Relaxed structures: Pnma Ni2Si(100) on P42/mmc PtS(101)

2 cells of Ni2Si(100) on 2 of PtS(101), with [001] along [010]; the film is strained by −0.6% and −4.8% in the plane and +4.8% along its normal. The learned potential PET-MAD placed the film on the substrate, for up to three pairs of terminations. DFT then relaxed up to 6 Å on each side of the interface, with the rest of the substrate held and the rest of the film rigid, and the same atoms of each slab alone.

The interface (40 Ni, 32 Pt, 32 S and 20 Si atoms), relaxed in r2SCAN+rVV10:
124
Lattice="6.9529 0 0 0 7.0396 0 0 0 50.4" pbc="T T F"
S 0 3.448 7.303
S 3.476 3.448 7.303
Pt 1.737 2.14 8.095
Pt 5.214 2.14 8.095
Pt 0.003 5.553 8.111
Pt 3.479 5.553 8.111
S 0.001 0.762 8.759
S 3.477 0.762 8.759
S 0.002 5.122 10.314
S 3.478 5.122 10.314
Pt 0 0.27 11.033
Pt 3.477 0.27 11.033
Pt 1.74 3.781 11.029
Pt 5.217 3.781 11.029
S 0.002 2.452 11.79
S 3.478 2.452 11.79
S 0 6.826 13.296
S 3.476 6.826 13.296
Pt 0 1.975 14.051
Pt 3.476 1.975 14.051
Pt 1.738 5.495 14.051
Pt 5.215 5.495 14.051
S 0 4.164 14.807
S 3.476 4.164 14.807
S 0 1.503 16.319
S 3.476 1.503 16.319
Pt 1.738 0.172 17.075
Pt 5.215 0.172 17.075
Pt 0 3.692 17.075
Pt 3.476 3.692 17.075
S 0 5.881 17.83
S 3.476 5.881 17.83
S 0 3.22 19.342
S 3.476 3.22 19.342
Pt 1.738 1.889 20.097
Pt 5.215 1.889 20.097
Pt 0 5.409 20.097
Pt 3.476 5.409 20.097
S 0 0.558 20.853
S 3.476 0.558 20.853
S 0 4.937 22.365
S 3.476 4.937 22.365
Pt 0 0.086 23.12
Pt 3.476 0.086 23.12
Pt 1.738 3.606 23.12
Pt 5.215 3.606 23.12
S 0 2.275 23.876
S 3.476 2.275 23.876
S 3.463 6.634 25.378
S 6.934 6.648 25.389
Pt 3.476 1.786 26.13
Pt 5.2 5.306 26.147
Pt 6.909 1.805 26.153
Pt 1.72 5.312 26.165
S 3.469 3.963 26.893
S 6.928 3.973 26.949
S 3.424 1.258 28.35
S 6.881 1.262 28.382
Pt 1.679 6.88 28.858
Pt 5.15 6.906 29
Pt 3.381 3.378 29.215
Pt 6.896 3.344 29.364
S 3.398 5.57 29.755
S 6.906 5.577 29.794
Ni 1.829 2.761 31.206
Ni 1.795 6.179 31.315
Ni 4.294 2.698 31.545
Si 6.541 2.744 31.745
Ni 4.259 6.234 31.705
Si 6.501 6.192 32.017
Si 2.974 0.991 32.081
Si 3.06 4.403 32.273
Ni 0.751 0.965 32.612
Ni 0.828 4.437 32.741
Ni 5.231 0.971 33.119
Ni 5.278 4.432 33.133
Ni 2.439 2.654 33.703
Ni 2.441 6.253 33.684
Ni 6.865 2.694 34.205
Ni 6.892 6.216 34.296
Si 4.651 2.687 34.522
Si 4.65 6.225 34.475
Si 1.182 0.949 34.843
Si 1.17 4.44 34.932
Ni 3.422 4.459 35.131
Ni 3.428 0.929 35.166
Ni 5.919 0.941 35.732
Ni 5.897 4.449 35.728
Ni 1.796 2.68 36.205
Ni 1.798 6.226 36.197
Ni 4.3 2.692 36.79
Ni 4.3 6.212 36.79
Si 6.532 2.696 37.095
Si 6.532 6.216 37.095
Si 3.055 0.936 37.401
Si 3.055 4.456 37.401
Ni 0.823 0.932 37.705
Ni 0.823 4.452 37.705
Ni 5.275 0.932 38.27
Ni 5.275 4.452 38.27
Ni 2.417 2.697 38.732
Ni 2.417 6.216 38.732
Ni 6.889 2.694 39.323
Ni 6.889 6.214 39.323
Si 4.653 2.694 39.605
Si 4.653 6.214 39.605
Si 1.135 0.935 40.025
Si 1.135 4.455 40.025
Ni 3.391 0.935 40.213
Ni 3.391 4.455 40.213
Ni 5.883 0.935 40.803
Ni 5.883 4.455 40.803
Ni 1.827 2.695 41.292
Ni 1.827 6.215 41.292
Ni 4.239 2.696 41.825
Ni 4.239 6.216 41.825
Si 2.998 0.938 42.541
Si 6.407 2.695 42.498
Si 2.998 4.457 42.541
Si 6.407 6.215 42.498
Ni 0.765 0.935 42.588
Ni 0.765 4.455 42.588
Ni 5.187 0.936 43.211
Ni 5.187 4.456 43.211

The strained slab of Pnma Ni2Si(100) alone (40 Ni and 20 Si atoms), relaxed in r2SCAN+rVV10:
60
Lattice="6.9529 0 0 0 7.0396 0 0 0 25.6" pbc="T T F"
Ni 1.688 2.674 6.779
Ni 1.688 6.196 6.779
Si 2.917 0.915 7.403
Ni 4.232 2.676 7.441
Si 2.916 4.435 7.399
Ni 4.232 6.194 7.442
Si 6.479 2.675 7.456
Si 6.479 6.195 7.456
Ni 0.749 0.915 8.163
Ni 0.75 4.435 8.163
Ni 5.273 0.915 8.725
Ni 5.274 4.434 8.725
Ni 2.423 2.675 9.223
Ni 2.423 6.195 9.223
Ni 6.861 2.675 9.789
Ni 6.861 6.195 9.789
Si 4.606 2.675 10.011
Si 4.605 6.194 10.01
Si 1.199 0.915 10.359
Si 1.199 4.435 10.358
Ni 3.421 0.915 10.721
Ni 3.421 4.434 10.721
Ni 5.918 0.916 11.292
Ni 5.918 4.436 11.292
Ni 1.756 2.675 11.753
Ni 1.756 6.194 11.753
Ni 4.283 2.673 12.341
Ni 4.283 6.192 12.341
Si 6.514 2.677 12.646
Si 6.514 6.197 12.646
Si 3.037 0.917 12.952
Si 3.037 4.437 12.952
Ni 0.806 0.913 13.256
Ni 0.806 4.433 13.256
Ni 5.258 0.913 13.82
Ni 5.258 4.433 13.82
Ni 2.4 2.678 14.283
Ni 2.4 6.197 14.283
Ni 6.872 2.675 14.874
Ni 6.872 6.195 14.874
Si 4.635 2.675 15.156
Si 4.635 6.195 15.156
Si 1.117 0.916 15.575
Si 1.117 4.436 15.575
Ni 3.373 0.916 15.764
Ni 3.373 4.436 15.764
Ni 5.865 0.916 16.354
Ni 5.865 4.436 16.354
Ni 1.809 2.676 16.843
Ni 1.809 6.196 16.843
Ni 4.221 2.677 17.376
Ni 4.221 6.197 17.376
Si 6.39 2.676 18.049
Si 6.39 6.196 18.049
Ni 0.747 0.916 18.139
Si 2.98 0.918 18.091
Ni 0.747 4.435 18.139
Si 2.98 4.438 18.091
Ni 5.169 0.917 18.762
Ni 5.169 4.436 18.762

The strained slab of Pnma Ni2Si(100) alone (40 Ni and 20 Si atoms), relaxed in r2SCAN+rVV10:
60
Lattice="6.9529 0 0 0 7.0396 0 0 0 25.6" pbc="T T F"
Ni 1.58 1.29 6.966
Ni 1.581 4.81 6.966
Ni 4.856 3.05 7.219
Ni 4.856 6.57 7.219
Si 6.119 1.29 7.665
Si 6.118 4.81 7.661
Si 2.645 3.05 7.845
Si 2.645 6.57 7.845
Ni 0.356 3.051 8.108
Ni 0.356 6.569 8.108
Ni 3.885 1.29 8.555
Ni 3.885 4.81 8.554
Ni 1.437 1.29 9.396
Ni 1.438 4.81 9.396
Ni 5.5 3.05 9.761
Ni 5.5 6.57 9.761
Ni 3.012 3.05 10.207
Ni 3.012 6.57 10.207
Si 0.739 3.05 10.587
Si 0.739 6.569 10.587
Si 4.29 1.29 10.797
Si 4.29 4.81 10.796
Ni 6.495 1.29 11.297
Ni 6.495 4.809 11.297
Ni 2.107 1.292 11.834
Ni 2.107 4.811 11.834
Ni 4.775 3.05 12.269
Ni 4.775 6.569 12.269
Ni 0.382 3.048 12.905
Ni 0.382 6.568 12.905
Si 2.614 3.052 13.209
Si 2.614 6.572 13.209
Si 6.089 1.293 13.515
Si 6.089 4.812 13.515
Ni 3.853 1.288 13.838
Ni 3.853 4.807 13.838
Ni 1.37 1.289 14.365
Ni 1.37 4.808 14.365
Ni 5.424 3.052 14.811
Ni 5.424 6.572 14.811
Ni 2.972 3.049 15.474
Ni 2.972 6.569 15.474
Si 0.722 3.051 15.678
Si 0.722 6.57 15.678
Si 4.178 1.291 16.162
Ni 6.45 1.291 16.234
Si 4.178 4.81 16.162
Ni 6.45 4.811 16.234
Ni 1.924 1.29 16.918
Ni 1.924 4.809 16.918
Ni 5.036 3.051 17.355
Ni 5.036 6.571 17.355
Ni 0.446 3.052 17.957
Ni 0.446 6.571 17.957
Si 2.681 3.049 18.175
Si 2.681 6.569 18.175
Ni 3.915 1.29 18.579
Si 6.158 1.291 18.564
Ni 3.915 4.81 18.579
Si 6.158 4.811 18.564

The interface (40 Ni, 32 Pt, 32 S and 20 Si atoms), relaxed in r2SCAN+rVV10:
124
Lattice="6.9529 0 0 0 7.0396 0 0 0 50.4" pbc="T T F"
S 0 3.448 7.287
S 3.476 3.448 7.287
Pt 1.737 2.14 8.078
Pt 5.214 2.14 8.078
Pt 0.003 5.553 8.094
Pt 3.479 5.553 8.094
S 0.001 0.762 8.743
S 3.477 0.762 8.743
S 0.002 5.122 10.298
S 3.478 5.122 10.298
Pt 0 0.27 11.016
Pt 3.477 0.27 11.016
Pt 1.74 3.781 11.012
Pt 5.217 3.781 11.012
S 0.002 2.452 11.774
S 3.478 2.452 11.774
S 0 6.826 13.279
S 3.476 6.826 13.279
Pt 0 1.975 14.035
Pt 3.476 1.975 14.035
Pt 1.738 5.495 14.035
Pt 5.215 5.495 14.035
S 0 4.164 14.791
S 3.476 4.164 14.791
S 0 1.503 16.302
S 3.476 1.503 16.302
Pt 1.738 0.172 17.058
Pt 5.215 0.172 17.058
Pt 0 3.692 17.058
Pt 3.476 3.692 17.058
S 0 5.881 17.814
S 3.476 5.881 17.814
S 0 3.22 19.325
S 3.476 3.22 19.325
Pt 1.738 1.889 20.081
Pt 5.215 1.889 20.081
Pt 0 5.409 20.081
Pt 3.476 5.409 20.081
S 0 0.558 20.837
S 3.476 0.558 20.837
S 0 4.937 22.348
S 3.476 4.937 22.348
Pt 0 0.086 23.104
Pt 3.476 0.086 23.104
Pt 1.738 3.606 23.104
Pt 5.215 3.606 23.104
S 0 2.275 23.859
S 3.476 2.275 23.859
S 6.951 6.631 25.356
S 3.466 6.668 25.386
Pt 0.003 1.785 26.09
Pt 5.205 5.319 26.129
Pt 3.452 1.825 26.154
Pt 1.735 5.326 26.162
S 6.936 3.968 26.865
S 3.477 4.003 26.968
S 6.92 1.257 28.299
S 3.472 1.309 28.399
Pt 5.214 6.925 28.97
Pt 1.753 6.95 29.058
Pt 6.653 3.357 29.17
Pt 3.502 3.424 29.365
S 6.913 5.592 29.713
S 3.524 5.649 29.895
Ni 6.793 0.397 31.27
Si 5.732 2.429 31.299
Si 2.061 0.645 31.505
Si 2.245 3.959 31.456
Ni 0.041 4.316 31.457
Ni 3.538 2.282 31.927
Ni 3.452 5.912 32.049
Si 5.723 5.883 32.429
Ni 0.881 2.325 32.685
Ni 1.117 5.934 32.885
Ni 5.146 3.893 33.144
Ni 5.184 0.838 33.163
Ni 2.645 0.651 33.747
Ni 2.636 4.094 33.713
Si 0.386 4.115 34.08
Si 0.414 0.636 34.165
Si 3.868 5.893 34.308
Si 3.887 2.372 34.37
Ni 6.106 5.9 34.733
Ni 6.131 2.38 34.815
Ni 1.695 2.386 35.313
Ni 1.708 5.886 35.335
Ni 4.432 0.592 35.758
Ni 4.427 4.162 35.756
Ni 0.009 0.608 36.408
Ni 0.011 4.144 36.375
Si 2.241 0.618 36.692
Si 2.234 4.132 36.706
Si 5.717 2.381 37.004
Si 5.717 5.901 37.004
Ni 3.485 2.377 37.309
Ni 3.485 5.897 37.309
Ni 0.981 2.358 37.91
Ni 0.981 5.878 37.91
Ni 5.136 0.618 38.343
Ni 5.136 4.138 38.343
Ni 2.617 0.612 38.919
Ni 2.617 4.132 38.919
Si 0.395 0.609 39.297
Si 0.395 4.129 39.297
Si 3.823 2.374 39.604
Si 3.823 5.894 39.604
Ni 6.092 2.372 39.898
Ni 6.092 5.892 39.898
Ni 1.625 2.372 40.438
Ni 1.625 5.892 40.438
Ni 4.549 0.614 40.794
Ni 4.549 4.133 40.794
Ni 0.017 0.613 41.543
Ni 0.017 4.133 41.543
Ni 3.476 2.373 42.099
Ni 3.476 5.893 42.099
Si 2.217 0.614 42.267
Si 5.758 2.374 42.256
Si 2.217 4.134 42.267
Si 5.758 5.894 42.256
Ni 1.003 2.373 42.914
Ni 1.003 5.893 42.914
Ni 4.77 0.614 43.185
Ni 4.77 4.133 43.185

The strained slab of Pnma Ni2Si(100) alone (40 Ni and 20 Si atoms), relaxed in r2SCAN+rVV10:
60
Lattice="6.9529 0 0 0 7.0396 0 0 0 25.6" pbc="T T F"
Si 2.405 0.629 6.943
Si 2.405 4.147 6.942
Ni 0.109 0.626 7
Ni 0.109 4.149 7
Si 5.781 2.388 7.317
Si 5.774 5.907 7.306
Ni 3.571 2.388 7.594
Ni 3.568 5.908 7.594
Ni 1.187 2.387 8.169
Ni 1.186 5.907 8.171
Ni 5.102 0.626 8.654
Ni 5.102 4.149 8.654
Ni 2.628 0.628 9.293
Ni 2.628 4.147 9.292
Si 0.375 0.627 9.444
Si 0.375 4.147 9.444
Si 3.882 2.388 9.847
Si 3.881 5.908 9.847
Ni 6.122 2.388 10.13
Ni 6.122 5.907 10.131
Ni 1.64 2.387 10.757
Ni 1.64 5.906 10.758
Ni 4.462 0.629 11.216
Ni 4.462 4.148 11.216
Ni 0.024 0.626 11.751
Ni 0.024 4.146 11.751
Si 2.252 0.626 12.07
Si 2.252 4.145 12.071
Si 5.733 2.392 12.396
Si 5.733 5.912 12.396
Ni 3.502 2.388 12.7
Ni 3.502 5.908 12.7
Ni 0.998 2.369 13.302
Ni 0.998 5.889 13.302
Ni 5.152 0.629 13.735
Ni 5.152 4.149 13.735
Ni 2.633 0.623 14.311
Ni 2.633 4.143 14.311
Si 0.412 0.62 14.688
Si 0.412 4.14 14.688
Si 3.839 2.385 14.996
Si 3.839 5.905 14.996
Ni 6.108 2.384 15.29
Ni 6.108 5.903 15.29
Ni 1.641 2.383 15.829
Ni 1.641 5.903 15.829
Ni 4.565 0.625 16.185
Ni 4.565 4.145 16.185
Ni 0.033 0.624 16.935
Ni 0.033 4.144 16.935
Ni 3.493 2.384 17.491
Ni 3.493 5.904 17.491
Si 5.774 2.385 17.647
Si 5.774 5.905 17.647
Si 2.234 0.625 17.659
Si 2.234 4.145 17.659
Ni 1.019 2.384 18.305
Ni 1.019 5.904 18.305
Ni 4.787 0.625 18.577
Ni 4.787 4.145 18.577
